Relaxed structures from a DFT study of an adlayer of Cp on Si-terminated TaSi2(10-12)

They can include metastable forms and reference structures, such as a clean host or a free molecule. Learned potentials proposed many of the starting structures, and made any amorphous part.

A slab (C30H30Si80Ta36), relaxed in rev-vdW-DF2 with the first 60 atoms held:
176
Lattice="14.3049 0 0 -1.4219 14.2341 0 0 0 25" pbc="T T F"
Si 10.787 1.638 6
Si 6.519 2.264 6.038
Si -0.297 5.197 6
Si 9.74 5.822 6.038
Si 2.923 8.755 6
Si 12.961 9.381 6.038
Si 6.144 12.314 6
Si 1.877 12.939 6.038
Si 13.721 0.529 6.488
Si 2.636 4.087 6.488
Si 5.857 7.646 6.488
Si 9.078 11.204 6.488
Ta 8.317 0.564 6.88
Si 4.068 1.101 6.86
Ta 11.538 4.123 6.88
Si 7.289 4.66 6.86
Ta 0.454 7.681 6.88
Si 10.509 8.218 6.86
Ta 3.675 11.24 6.88
Si -0.575 11.777 6.86
Ta 0.257 3.004 7.31
Ta 3.478 6.563 7.31
Ta 6.698 10.121 7.31
Ta 9.919 13.68 7.31
Ta 1.67 0.107 7.74
Ta 4.891 3.665 7.74
Ta 8.112 7.224 7.74
Ta 11.332 10.782 7.74
Si 9.069 3.049 7.759
Si 12.289 6.607 7.759
Si 1.205 10.166 7.759
Si 4.426 13.724 7.759
Si 12.182 1.921 8.132
Si 1.098 5.48 8.132
Si 4.319 9.038 8.132
Si 7.539 12.597 8.132
Si 6.761 2.045 8.581
Si 2.493 2.671 8.62
Si 9.981 5.604 8.581
Si 5.714 6.229 8.62
Si 13.202 9.162 8.581
Si 8.935 9.788 8.62
Si 2.118 12.721 8.581
Si 12.156 13.346 8.62
Si 9.695 0.936 9.069
Si 12.915 4.494 9.069
Si 1.831 8.053 9.069
Si 5.052 11.611 9.069
Si 0.042 1.508 9.442
Si 3.263 5.067 9.442
Si 6.483 8.625 9.442
Si 9.704 12.184 9.442
Ta 4.291 0.971 9.461
Ta 7.512 4.53 9.461
Ta 10.733 8.088 9.461
Ta -0.351 11.647 9.461
Ta 10.536 3.411 9.891
Ta -0.548 6.97 9.891
Ta 2.672 10.528 9.891
Ta 5.893 14.087 9.891
Ta 11.944 0.531 10.324
Si 5.028 3.446 10.297
Ta 0.862 4.096 10.327
Si 8.256 7.017 10.296
Ta 4.082 7.634 10.295
Si 11.485 10.581 10.296
Ta 7.303 11.198 10.311
Si 0.409 14.141 10.313
Si 8.167 2.345 10.686
Si 11.398 5.877 10.7
Si 0.326 9.433 10.701
Si 3.536 12.997 10.694
Si 2.725 2.45 11.211
Si 12.796 3.151 11.193
Si 1.714 6.704 11.2
Si 9.139 9.569 11.224
Si 4.908 10.2 11.174
Si 12.368 13.131 11.221
Si 8.143 13.805 11.191
Si 5.896 6.014 11.259
Si 5.633 1.382 11.71
Si 8.858 4.936 11.708
Si 12.104 8.495 11.701
Si 1.028 12.057 11.671
Ta 0.272 1.397 11.984
Ta 3.498 4.958 12.014
Ta 6.717 8.524 11.997
Ta 9.94 12.071 11.997
Si 10.372 1.896 12.191
Si 13.582 5.487 12.186
Si 2.527 9.044 12.171
Si 5.778 12.569 12.202
Ta 6.502 3.789 12.345
Ta 9.752 7.351 12.327
Ta 12.986 10.911 12.32
Ta 3.31 0.245 12.395
Ta 3.262 11.575 12.832
Si 12.299 0.078 12.939
Ta 7.888 0.909 12.867
Si 1.195 3.66 12.946
Ta 11.107 4.487 12.91
Si 4.378 7.337 12.941
Ta 0.047 8.062 12.924
Si 7.649 10.772 12.944
Si 7.376 6.299 13.245
Si 4.088 2.682 13.256
Si 10.605 9.852 13.266
Si -0.486 13.408 13.29
Si 12.603 2.321 13.521
Si 8.803 3.314 13.486
Si 1.536 5.907 13.55
Si 12.014 6.933 13.53
Si 0.964 10.52 13.537
Si 4.175 13.926 13.513
Si 4.833 9.688 13.564
Si 7.984 13.032 13.583
H 2.166 8.61 14.994
C 8.342 0.53 15.061
H 13.056 4.957 15.057
C 6.854 0.275 15.168
C 12.34 4.15 15.19
C 7.165 5.956 15.206
C 1.441 7.824 15.204
C 10.654 9.713 15.241
H 6.574 3.75 15.349
H 11.69 9.318 15.299
C -0.683 13.46 15.302
H 1.956 1.154 15.394
C 12.767 2.736 15.438
C 7.628 13.452 15.425
H 12.597 13.853 15.402
H 8.237 5.843 15.453
C 1.838 6.407 15.452
H 6.249 1.093 15.581
H 8.7 1.416 15.59
C 6.323 4.786 15.575
H 9.555 7.762 15.65
C 1.855 0.116 15.705
H 13.805 2.535 15.736
C 11.028 4.286 15.675
H 2.886 6.168 15.654
C 0.157 8.001 15.746
H 11.021 11.922 15.68
H 10.49 5.228 15.762
C 6.482 7.106 15.828
H 6.832 8.134 15.752
H -0.366 8.952 15.817
C 5.335 13.166 15.826
C 9.668 8.817 15.896
C 10.466 11.018 15.924
C 6.548 12.581 15.947
H -1.049 11.317 15.967
C -0.393 12.184 15.984
H 8.533 13.54 16.041
H 4.386 12.706 16.106
C 11.663 2.143 16.195
C 10.642 3.048 16.307
C 5.244 5.228 16.285
C 0.77 5.858 16.281
H 6.718 11.568 16.317
C 5.338 6.666 16.436
C -0.23 6.789 16.417
H 11.652 1.111 16.548
C 1.319 13.628 16.46
H 0.75 4.832 16.649
C 0.805 12.289 16.638
H 4.44 4.603 16.673
H 9.679 2.879 16.787
C 8.978 9.526 16.833
H 13.12 6.639 16.92
C 9.476 10.89 16.851
H 2.263 13.998 16.859
H 4.614 7.294 16.956
H 1.3 11.492 17.194
H 8.186 9.141 17.475
H 9.107 11.676 17.509

A slab (C30H30Si80Ta36), relaxed in rev-vdW-DF2 with the first 60 atoms held:
176
Lattice="14.3049 0 0 -1.4219 14.2341 0 0 0 25" pbc="T T F"
Si 10.787 1.638 6
Si 6.519 2.264 6.038
Si -0.297 5.197 6
Si 9.74 5.822 6.038
Si 2.923 8.755 6
Si 12.961 9.381 6.038
Si 6.144 12.314 6
Si 1.877 12.939 6.038
Si 13.721 0.529 6.488
Si 2.636 4.087 6.488
Si 5.857 7.646 6.488
Si 9.078 11.204 6.488
Ta 8.317 0.564 6.88
Si 4.068 1.101 6.86
Ta 11.538 4.123 6.88
Si 7.289 4.66 6.86
Ta 0.454 7.681 6.88
Si 10.509 8.218 6.86
Ta 3.675 11.24 6.88
Si -0.575 11.777 6.86
Ta 0.257 3.004 7.31
Ta 3.478 6.563 7.31
Ta 6.698 10.121 7.31
Ta 9.919 13.68 7.31
Ta 1.67 0.107 7.74
Ta 4.891 3.665 7.74
Ta 8.112 7.224 7.74
Ta 11.332 10.782 7.74
Si 9.069 3.049 7.759
Si 12.289 6.607 7.759
Si 1.205 10.166 7.759
Si 4.426 13.724 7.759
Si 12.182 1.921 8.132
Si 1.098 5.48 8.132
Si 4.319 9.038 8.132
Si 7.539 12.597 8.132
Si 6.761 2.045 8.581
Si 2.493 2.671 8.62
Si 9.981 5.604 8.581
Si 5.714 6.229 8.62
Si 13.202 9.162 8.581
Si 8.935 9.788 8.62
Si 2.118 12.721 8.581
Si 12.156 13.346 8.62
Si 9.695 0.936 9.069
Si 12.915 4.494 9.069
Si 1.831 8.053 9.069
Si 5.052 11.611 9.069
Si 0.042 1.508 9.442
Si 3.263 5.067 9.442
Si 6.483 8.625 9.442
Si 9.704 12.184 9.442
Ta 4.291 0.971 9.461
Ta 7.512 4.53 9.461
Ta 10.733 8.088 9.461
Ta -0.351 11.647 9.461
Ta 10.536 3.411 9.891
Ta -0.548 6.97 9.891
Ta 2.672 10.528 9.891
Ta 5.893 14.087 9.891
Ta 11.944 0.531 10.324
Si 5.029 3.446 10.297
Ta 0.862 4.096 10.327
Si 8.257 7.016 10.296
Ta 4.082 7.634 10.295
Si 11.485 10.58 10.297
Ta 7.303 11.197 10.31
Si 0.408 14.141 10.312
Si 8.167 2.345 10.686
Si 11.398 5.877 10.7
Si 0.325 9.433 10.701
Si 3.537 12.997 10.694
Si 2.725 2.45 11.21
Si 12.796 3.151 11.192
Si 1.714 6.704 11.2
Si 9.139 9.569 11.224
Si 4.907 10.2 11.174
Si 12.367 13.131 11.224
Si 8.142 13.804 11.19
Si 5.896 6.013 11.259
Si 5.634 1.382 11.71
Si 8.858 4.935 11.708
Si 12.103 8.495 11.701
Si 1.027 12.057 11.672
Ta 0.272 1.397 11.984
Ta 3.497 4.957 12.014
Ta 6.716 8.524 11.997
Ta 9.939 12.07 11.997
Si 10.373 1.894 12.191
Si 13.583 5.486 12.186
Si 2.527 9.044 12.17
Si 5.777 12.568 12.202
Ta 6.502 3.788 12.347
Ta 9.752 7.35 12.327
Ta 12.985 10.91 12.32
Ta 3.311 0.244 12.393
Ta 3.261 11.575 12.832
Si 12.292 0.082 12.937
Ta 7.889 0.908 12.867
Si 1.197 3.658 12.946
Ta 11.108 4.486 12.91
Si 4.377 7.337 12.941
Ta 0.047 8.062 12.924
Si 7.647 10.771 12.942
Si 7.376 6.299 13.243
Si 4.085 2.681 13.256
Si 10.603 9.851 13.266
Si -0.486 13.41 13.287
Si 12.607 2.322 13.522
Si 8.805 3.311 13.484
Si 1.533 5.905 13.549
Si 12.016 6.931 13.527
Si 0.965 10.519 13.537
Si 4.175 13.927 13.511
Si 4.831 9.687 13.564
Si 7.982 13.03 13.584
H 2.169 8.605 14.992
C 8.343 0.524 15.062
H 13.051 4.96 15.06
C 6.855 0.275 15.168
C 12.338 4.15 15.191
C 7.159 5.947 15.202
C 1.44 7.822 15.202
C 10.643 9.702 15.241
H 6.593 3.733 15.34
H 11.697 9.359 15.301
C -0.712 13.44 15.297
H 1.977 1.099 15.434
C 12.77 2.737 15.439
C 7.623 13.441 15.427
H 12.577 13.858 15.385
H 8.23 5.847 15.456
C 1.831 6.403 15.452
H 6.252 1.096 15.579
H 8.706 1.409 15.588
C 6.328 4.767 15.564
H 9.648 7.694 15.639
C 1.843 0.06 15.73
H 13.808 2.539 15.737
C 11.025 4.28 15.675
H 2.878 6.159 15.656
C 0.157 8.005 15.742
H 6.797 8.119 15.749
H 10.896 11.924 15.693
H 10.484 5.221 15.762
C 6.458 7.088 15.821
H -0.362 8.959 15.813
C 5.328 13.166 15.823
C 9.705 8.752 15.891
C 10.387 10.991 15.931
H 13.158 11.3 15.925
C 6.538 12.574 15.943
C -0.467 12.147 15.964
H 8.526 13.526 16.048
H 4.377 12.71 16.101
C 11.667 2.139 16.195
C 10.643 3.041 16.306
C 5.24 5.195 16.268
C 0.76 5.86 16.281
H 6.701 11.56 16.31
C 5.316 6.633 16.422
C -0.236 6.796 16.415
H 11.659 1.108 16.548
C 1.276 13.538 16.486
H 4.439 4.56 16.649
C 0.724 12.211 16.637
H 0.735 4.835 16.651
H 9.68 2.868 16.785
C 8.981 9.418 16.834
H 13.113 6.651 16.917
H 4.583 7.252 16.94
C 9.406 10.806 16.858
H 2.223 13.877 16.906
H 1.191 11.395 17.189
H 8.212 8.988 17.475
H 8.997 11.569 17.52

A slab (C35H35Si80Ta36), relaxed in rev-vdW-DF2 with the first 60 atoms held:
186
Lattice="14.3049 0 0 -1.4219 14.2341 0 0 0 25" pbc="T T F"
Si 10.787 1.638 6
Si 6.519 2.264 6.038
Si -0.297 5.197 6
Si 9.74 5.822 6.038
Si 2.923 8.755 6
Si 12.961 9.381 6.038
Si 6.144 12.314 6
Si 1.877 12.939 6.038
Si 13.721 0.529 6.488
Si 2.636 4.087 6.488
Si 5.857 7.646 6.488
Si 9.078 11.204 6.488
Ta 8.317 0.564 6.88
Si 4.068 1.101 6.86
Ta 11.538 4.123 6.88
Si 7.289 4.66 6.86
Ta 0.454 7.681 6.88
Si 10.509 8.218 6.86
Ta 3.675 11.24 6.88
Si -0.575 11.777 6.86
Ta 0.257 3.004 7.31
Ta 3.478 6.563 7.31
Ta 6.698 10.121 7.31
Ta 9.919 13.68 7.31
Ta 1.67 0.107 7.74
Ta 4.891 3.665 7.74
Ta 8.112 7.224 7.74
Ta 11.332 10.782 7.74
Si 9.069 3.049 7.759
Si 12.289 6.607 7.759
Si 1.205 10.166 7.759
Si 4.426 13.724 7.759
Si 12.182 1.921 8.132
Si 1.098 5.48 8.132
Si 4.319 9.038 8.132
Si 7.539 12.597 8.132
Si 6.761 2.045 8.581
Si 2.493 2.671 8.62
Si 9.981 5.604 8.581
Si 5.714 6.229 8.62
Si 13.202 9.162 8.581
Si 8.935 9.788 8.62
Si 2.118 12.721 8.581
Si 12.156 13.346 8.62
Si 9.695 0.936 9.069
Si 12.915 4.494 9.069
Si 1.831 8.053 9.069
Si 5.052 11.611 9.069
Si 0.042 1.508 9.442
Si 3.263 5.067 9.442
Si 6.483 8.625 9.442
Si 9.704 12.184 9.442
Ta 4.291 0.971 9.461
Ta 7.512 4.53 9.461
Ta 10.733 8.088 9.461
Ta -0.351 11.647 9.461
Ta 10.536 3.411 9.891
Ta -0.548 6.97 9.891
Ta 2.672 10.528 9.891
Ta 5.893 14.087 9.891
Ta 11.952 0.518 10.29
Si 5.057 3.449 10.309
Ta 0.866 4.069 10.274
Si 8.283 7.017 10.325
Ta 4.095 7.633 10.289
Si 11.499 10.56 10.309
Ta 7.313 11.203 10.299
Si 0.406 14.133 10.295
Si 8.178 2.308 10.704
Si 11.396 5.892 10.69
Si 0.309 9.438 10.682
Si 3.546 13.004 10.665
Si 12.775 3.08 11.148
Si 1.702 6.623 11.136
Si 4.915 10.202 11.134
Si 8.152 13.794 11.149
Si 2.679 2.484 11.314
Si 5.909 5.993 11.274
Si 9.113 9.575 11.327
Si 12.366 13.13 11.285
Si 5.686 1.353 11.728
Si 8.857 4.925 11.778
Si 12.081 8.472 11.764
Si 0.979 12.037 11.781
Ta 0.278 1.447 11.992
Ta 3.516 4.976 12.014
Ta 6.688 8.534 12.011
Ta 9.968 12.111 11.977
Si 13.626 5.442 12.128
Si 10.423 1.866 12.204
Si 2.563 8.987 12.189
Si 5.734 12.559 12.198
Ta 3.349 0.217 12.313
Ta 6.541 3.757 12.431
Ta 9.793 7.315 12.405
Ta 12.998 10.882 12.437
Ta 3.294 11.583 12.736
Ta 11.187 4.46 12.785
Ta 0.061 7.992 12.781
Si 12.243 0.334 12.903
Ta 7.947 0.857 12.861
Si 1.1 3.878 12.902
Si 4.345 7.405 12.912
Si 7.454 10.876 12.903
Si 7.38 6.379 13.214
Si 10.628 9.958 13.239
Si -0.426 13.541 13.203
Si 4.146 2.737 13.318
Si 4.185 13.932 13.518
Si 8.848 3.234 13.59
Si 1.735 6.243 13.554
Si 12.202 6.77 13.604
Si 8.124 13.069 13.567
Si 4.896 9.767 13.714
Si 0.985 10.305 13.651
Si 13.012 2.845 13.771
H 9.195 7.511 14.653
C 7.109 4.058 14.767
C -0.728 11.24 14.771
H 2.473 2.367 15.041
C 6.929 5.548 14.962
H 8.943 10.12 15.014
H 12.689 10.648 15.045
C -0.807 12.747 14.956
H 6.268 3.417 15.077
H 5.889 5.862 15.14
C 9.959 8.154 15.13
C 9.921 9.623 15.106
H 9.722 1.342 15.244
C 3.527 2.658 15.22
H 12.491 13.114 15.229
C 9.058 0.482 15.284
H 0.181 1.819 15.539
C 8.418 3.719 15.461
C 0.531 10.797 15.503
C 8.165 13.335 15.511
C 7.684 0.476 15.608
H 3.251 4.898 15.563
H 7.038 1.345 15.707
C 13.576 2.42 15.658
H 2.654 9.248 15.709
C 4.905 9.62 15.701
H 4.336 0.636 15.887
C 3.687 3.964 15.914
C 0.298 13.086 15.894
H 9.179 13.203 15.904
H 12.036 0.789 15.996
H 8.488 2.779 16.02
C 7.938 5.93 15.979
C 3.641 8.91 16.014
H 4.928 10.693 15.951
C 4.279 1.707 16.077
H 0.139 4.474 16.104
C 10.897 7.754 16.069
H 0.482 9.864 16.082
C 7.042 12.601 16.097
C 5.93 13.398 16.121
C 12.361 1.805 16.212
C 8.802 4.915 16.21
C 10.829 10.041 16.173
C 1.048 11.996 16.178
H 0.501 14.101 16.242
C 13.649 3.75 16.28
H 11.178 6.727 16.294
C 5.956 8.793 16.321
H 7.018 9.036 16.306
H 8.013 6.924 16.413
H 7.092 11.557 16.404
H 4.934 13.101 16.449
H 10.991 11.075 16.479
C 3.941 7.763 16.696
C 11.417 8.919 16.717
H 1.928 11.985 16.824
H 9.657 4.948 16.885
C 5.37 7.699 16.898
C 11.721 2.734 16.994
C 4.478 3.793 17.01
C 12.518 3.936 17.035
H 3.224 7.014 17.032
C 4.843 2.392 17.115
H 5.887 6.897 17.423
H 10.768 2.592 17.504
H 12.162 8.91 17.512
H 12.26 4.843 17.581
H 4.801 4.574 17.698
H 5.464 1.964 17.902

A slab (C35H35Si80Ta36), relaxed in rev-vdW-DF2 with the first 60 atoms held:
186
Lattice="14.3049 0 0 -1.4219 14.2341 0 0 0 25" pbc="T T F"
Si 10.787 1.638 6
Si 6.519 2.264 6.038
Si -0.297 5.197 6
Si 9.74 5.822 6.038
Si 2.923 8.755 6
Si 12.961 9.381 6.038
Si 6.144 12.314 6
Si 1.877 12.939 6.038
Si 13.721 0.529 6.488
Si 2.636 4.087 6.488
Si 5.857 7.646 6.488
Si 9.078 11.204 6.488
Ta 8.317 0.564 6.88
Si 4.068 1.101 6.86
Ta 11.538 4.123 6.88
Si 7.289 4.66 6.86
Ta 0.454 7.681 6.88
Si 10.509 8.218 6.86
Ta 3.675 11.24 6.88
Si -0.575 11.777 6.86
Ta 0.257 3.004 7.31
Ta 3.478 6.563 7.31
Ta 6.698 10.121 7.31
Ta 9.919 13.68 7.31
Ta 1.67 0.107 7.74
Ta 4.891 3.665 7.74
Ta 8.112 7.224 7.74
Ta 11.332 10.782 7.74
Si 9.069 3.049 7.759
Si 12.289 6.607 7.759
Si 1.205 10.166 7.759
Si 4.426 13.724 7.759
Si 12.182 1.921 8.132
Si 1.098 5.48 8.132
Si 4.319 9.038 8.132
Si 7.539 12.597 8.132
Si 6.761 2.045 8.581
Si 2.493 2.671 8.62
Si 9.981 5.604 8.581
Si 5.714 6.229 8.62
Si 13.202 9.162 8.581
Si 8.935 9.788 8.62
Si 2.118 12.721 8.581
Si 12.156 13.346 8.62
Si 9.695 0.936 9.069
Si 12.915 4.494 9.069
Si 1.831 8.053 9.069
Si 5.052 11.611 9.069
Si 0.042 1.508 9.442
Si 3.263 5.067 9.442
Si 6.483 8.625 9.442
Si 9.704 12.184 9.442
Ta 4.291 0.971 9.461
Ta 7.512 4.53 9.461
Ta 10.733 8.088 9.461
Ta -0.351 11.647 9.461
Ta 10.536 3.411 9.891
Ta -0.548 6.97 9.891
Ta 2.672 10.528 9.891
Ta 5.893 14.087 9.891
Ta 11.956 0.529 10.307
Si 5.076 3.475 10.339
Ta 0.872 4.089 10.301
Si 8.256 7.021 10.305
Ta 4.091 7.642 10.305
Si 11.502 10.567 10.307
Ta 7.305 11.206 10.302
Si 0.388 14.142 10.296
Si 8.178 2.324 10.71
Si 11.399 5.892 10.675
Si 0.317 9.446 10.697
Si 3.547 12.999 10.666
Si 12.784 3.093 11.154
Si 1.698 6.694 11.164
Si 9.139 9.578 11.222
Si 4.912 10.207 11.151
Si 8.153 13.807 11.167
Si 2.682 2.468 11.298
Si 5.89 6.011 11.35
Si 12.336 13.14 11.34
Si 5.677 1.359 11.74
Si 8.863 4.934 11.714
Si 12.105 8.493 11.716
Si 1 12.038 11.682
Ta 0.275 1.422 12.004
Ta 3.477 4.976 12.004
Ta 6.702 8.538 11.999
Ta 9.939 12.072 12.008
Si 10.399 1.881 12.17
Si 13.625 5.462 12.228
Si 2.504 9.024 12.184
Si 5.768 12.553 12.212
Ta 3.342 0.207 12.293
Ta 9.779 7.364 12.339
Ta 12.965 10.899 12.397
Ta 6.529 3.782 12.476
Ta 11.152 4.458 12.77
Ta 3.274 11.574 12.764
Si 12.198 0.333 12.942
Ta 7.929 0.895 12.899
Si 1.057 3.799 12.914
Si 4.302 7.461 12.936
Ta 0.053 8.034 12.887
Si 7.539 10.86 12.914
Si 7.493 6.365 13.225
Si 10.55 9.772 13.219
Si -0.381 13.44 13.243
Si 4.147 2.711 13.281
Si 8.922 3.309 13.515
Si 12.042 6.823 13.523
Si 1.002 10.485 13.532
Si 4.197 13.903 13.512
Si 1.704 6.074 13.587
Si 8.122 13.104 13.559
Si 12.846 2.692 13.744
Si 4.961 9.805 13.729
H 2.417 1.975 14.714
H 5.018 5.171 14.678
H 11.377 12.334 14.774
C 6.048 4.969 14.954
C 3.406 2.314 15.1
C 7.067 6.032 15.122
C -0.816 13.102 15.143
C 9.071 0.605 15.239
H 9.674 1.509 15.193
C 1.069 7.854 15.187
H 1.666 8.765 15.235
C 12.37 12.123 15.157
H 6.713 7.023 15.437
C 1.7 6.524 15.497
C -0.298 7.768 15.546
C 8.277 13.501 15.478
H -1.099 14.12 15.462
C 6.528 3.813 15.551
H 2.871 4.446 15.648
H 13.342 8.622 15.63
H 4.2 0.256 15.692
C 7.729 0.52 15.663
C 13.113 2.806 15.719
H 5.967 2.887 15.654
H 13.376 3.876 15.718
C 5.247 9.934 15.696
H 5.497 11.006 15.68
H 7.042 1.353 15.761
H 9.328 13.453 15.785
C 8.131 5.412 15.901
H 2.719 6.543 15.906
C 12.747 11.036 15.912
C 4.003 1.283 15.992
C 3.264 3.496 15.988
C 0.228 12.469 15.958
H 10.892 3.01 16.137
C 7.811 4.093 16.137
H 7.311 9.067 16.077
H 12.112 10.175 16.124
H 0.856 1.941 16.208
C 0.647 5.774 16.197
H 9.057 5.911 16.185
C -0.519 6.485 16.184
H 3.039 10.121 16.188
C 7.255 12.73 16.18
H 1.2 12.912 16.163
C 6.092 13.454 16.247
C 6.25 9.061 16.331
C 14.085 1.917 16.382
C 11.82 2.486 16.365
C 3.979 9.609 16.386
C -0.224 11.251 16.407
H 7.402 11.708 16.528
H 0.786 4.773 16.602
H 12.825 6.146 16.573
H 8.421 3.373 16.683
H 5.142 13.11 16.657
H 0.335 10.553 17.031
C 12.01 1.461 17.248
C 4.179 1.815 17.237
C 3.723 3.192 17.233
C 5.621 8.265 17.25
C 13.416 1.114 17.265
C 4.212 8.6 17.279
H 13.86 0.33 17.88
H 11.24 0.983 17.853
H 6.089 7.487 17.852
H 3.469 8.128 17.922
H 4.581 1.29 18.104
H 3.763 3.869 18.086

A slab (C35H35Si80Ta36), relaxed in rev-vdW-DF2 with the first 60 atoms held:
186
Lattice="14.3049 0 0 -1.4219 14.2341 0 0 0 25" pbc="T T F"
Si 10.787 1.638 6
Si 6.519 2.264 6.038
Si -0.297 5.197 6
Si 9.74 5.822 6.038
Si 2.923 8.755 6
Si 12.961 9.381 6.038
Si 6.144 12.314 6
Si 1.877 12.939 6.038
Si 13.721 0.529 6.488
Si 2.636 4.087 6.488
Si 5.857 7.646 6.488
Si 9.078 11.204 6.488
Ta 8.317 0.564 6.88
Si 4.068 1.101 6.86
Ta 11.538 4.123 6.88
Si 7.289 4.66 6.86
Ta 0.454 7.681 6.88
Si 10.509 8.218 6.86
Ta 3.675 11.24 6.88
Si -0.575 11.777 6.86
Ta 0.257 3.004 7.31
Ta 3.478 6.563 7.31
Ta 6.698 10.121 7.31
Ta 9.919 13.68 7.31
Ta 1.67 0.107 7.74
Ta 4.891 3.665 7.74
Ta 8.112 7.224 7.74
Ta 11.332 10.782 7.74
Si 9.069 3.049 7.759
Si 12.289 6.607 7.759
Si 1.205 10.166 7.759
Si 4.426 13.724 7.759
Si 12.182 1.921 8.132
Si 1.098 5.48 8.132
Si 4.319 9.038 8.132
Si 7.539 12.597 8.132
Si 6.761 2.045 8.581
Si 2.493 2.671 8.62
Si 9.981 5.604 8.581
Si 5.714 6.229 8.62
Si 13.202 9.162 8.581
Si 8.935 9.788 8.62
Si 2.118 12.721 8.581
Si 12.156 13.346 8.62
Si 9.695 0.936 9.069
Si 12.915 4.494 9.069
Si 1.831 8.053 9.069
Si 5.052 11.611 9.069
Si 0.042 1.508 9.442
Si 3.263 5.067 9.442
Si 6.483 8.625 9.442
Si 9.704 12.184 9.442
Ta 4.291 0.971 9.461
Ta 7.512 4.53 9.461
Ta 10.733 8.088 9.461
Ta -0.351 11.647 9.461
Ta 10.536 3.411 9.891
Ta -0.548 6.97 9.891
Ta 2.672 10.528 9.891
Ta 5.893 14.087 9.891
Ta 11.955 0.522 10.306
Si 5.059 3.448 10.311
Ta 0.869 4.086 10.3
Si 8.272 7.021 10.301
Ta 4.088 7.64 10.303
Si 11.492 10.553 10.298
Ta 7.306 11.204 10.302
Si 0.403 14.138 10.297
Si 8.177 2.307 10.699
Si 11.406 5.902 10.685
Si 0.309 9.435 10.702
Si 3.552 13.006 10.672
Si 12.781 3.093 11.139
Si 1.711 6.663 11.149
Si 4.915 10.211 11.139
Si 9.148 9.578 11.219
Si 8.162 13.776 11.152
Si 2.69 2.478 11.312
Si 5.904 6.007 11.279
Si 12.35 13.122 11.287
Si 5.687 1.359 11.733
Si 12.108 8.501 11.721
Si 8.855 4.944 11.756
Si 0.969 12.046 11.77
Ta 0.268 1.436 11.997
Ta 3.525 4.97 12.005
Ta 6.7 8.549 11.995
Ta 9.965 12.061 12.021
Si 10.421 1.861 12.18
Si 13.627 5.425 12.222
Si 2.547 8.991 12.193
Si 5.759 12.534 12.216
Ta 3.35 0.214 12.317
Ta 6.543 3.779 12.427
Ta 9.784 7.362 12.355
Ta 12.96 10.895 12.448
Ta 3.296 11.584 12.744
Ta 11.164 4.457 12.752
Si 12.215 0.293 12.933
Ta 7.95 0.862 12.861
Si 1.094 3.762 12.914
Si 4.348 7.425 12.931
Ta 0.073 7.985 12.855
Si 7.568 10.839 12.912
Si 7.41 6.41 13.179
Si 10.523 9.773 13.248
Si -0.449 13.539 13.197
Si 4.189 2.731 13.314
Si 12.065 6.819 13.51
Si 4.201 13.926 13.521
Si 8.84 3.243 13.568
Si 1.685 6.001 13.58
Si 0.965 10.362 13.593
Si 8.086 13.066 13.562
Si 12.791 2.653 13.719
Si 4.951 9.81 13.714
C 7.233 4.153 14.799
C -0.722 11.261 14.794
C 7.108 5.651 14.953
C -0.831 12.768 14.954
H 9.768 1.378 15.144
H 2.57 2.546 15.075
H 6.365 3.537 15.076
H 12.717 10.66 15.115
C 9.102 0.525 15.222
C 3.663 2.633 15.236
C 1.063 7.696 15.19
H 1.701 8.572 15.222
H 12.473 13.135 15.233
H 6.109 6.002 15.259
C 8.54 3.775 15.458
C 1.675 6.362 15.494
C 0.599 10.876 15.455
C 8.232 13.397 15.49
C 7.745 0.525 15.614
H 3.844 4.869 15.611
C -0.308 7.637 15.552
H 7.092 1.391 15.697
C 13.1 2.665 15.68
H 13.382 3.727 15.744
H 13.339 8.495 15.678
C 5.255 9.791 15.674
H 4.106 0.48 15.839
C 8.259 6.056 15.802
H 7.347 8.938 15.822
H 5.471 10.866 15.77
C 0.297 13.151 15.845
H 9.274 13.294 15.808
H 0.833 1.701 15.874
H 2.682 6.375 15.922
C 4.058 3.865 15.967
C 4.232 1.537 16.061
H 8.589 2.86 16.061
C 9.066 5.003 16.061
H 8.465 7.087 16.087
C 6.308 8.874 16.143
H 0.61 9.977 16.084
C 1.107 12.099 16.09
C 14.094 1.702 16.18
C 0.611 5.613 16.165
C -0.547 6.34 16.161
C 7.155 12.69 16.175
C 6.031 13.474 16.206
H 0.478 14.17 16.182
H 10.919 2.858 16.287
H 3.068 9.843 16.289
C 11.851 2.308 16.386
C 4.03 9.34 16.369
H 12.792 6.01 16.543
H 7.246 11.669 16.545
H 0.748 4.608 16.565
H 9.992 5.044 16.635
H 5.055 13.183 16.596
H 2.02 12.131 16.687
C 13.479 0.833 17.037
C 5.745 7.949 16.979
C 4.897 2.077 17.125
C 4.793 3.524 17.063
C 4.332 8.239 17.119
C 12.085 1.21 17.165
H 6.261 7.12 17.463
H 12.525 14.224 17.544
H 3.636 7.673 17.74
H 11.352 0.699 17.79
H 5.258 4.217 17.765
H 5.422 1.52 17.901
